Relaxed surfaces of NbVSe8 (P422)

Miller indices refer to the conventional cell with roughly a = 5.8 Å, c = 6.3 Å. A slab's termination, or an adsorbate's site, needn't be the most stable one. Unless it was free, the lattice is the bulk crystal's, which may come from another functional.

A (110) slab (4 Nb, 32 Se and 4 V atoms), relaxed in r2SCAN:
40
Lattice="6.4429 0 0 0 8.3237 0 0 0 31.1381" pbc="T T F"
Se 1.638 0.413 7.468
Se 4.805 7.911 7.468
Se 4.792 1.747 8.282
Se 1.651 6.577 8.282
Nb 0 0 9.505
V 3.221 0 9.465
Se 1.653 1.981 10.154
Se 4.79 6.343 10.154
Se 4.78 0.807 11.432
Se 1.663 7.517 11.432
Se 4.799 3.261 11.507
Se 1.644 5.063 11.507
Se 1.656 2.252 12.644
Se 4.787 6.072 12.644
Nb 0 4.162 13.452
V 3.221 4.162 13.452
Se 4.805 2.232 14.323
Se 1.638 6.092 14.323
Se 1.646 3.332 15.38
Se 4.797 4.992 15.38
Se 1.646 0.83 15.758
Se 4.797 7.494 15.758
Se 4.805 1.93 16.815
Se 1.638 6.393 16.815
Nb 0 0 17.686
V 3.221 0 17.685
Se 1.656 1.91 18.494
Se 4.787 6.414 18.494
Se 4.799 0.901 19.631
Se 1.644 7.423 19.631
Se 4.78 3.355 19.706
Se 1.662 4.969 19.706
Se 1.653 2.181 20.984
Se 4.79 6.143 20.984
Nb 0 4.162 21.634
V 3.221 4.162 21.674
Se 4.791 2.415 22.856
Se 1.652 5.909 22.856
Se 1.638 3.751 23.671
Se 4.805 4.573 23.671
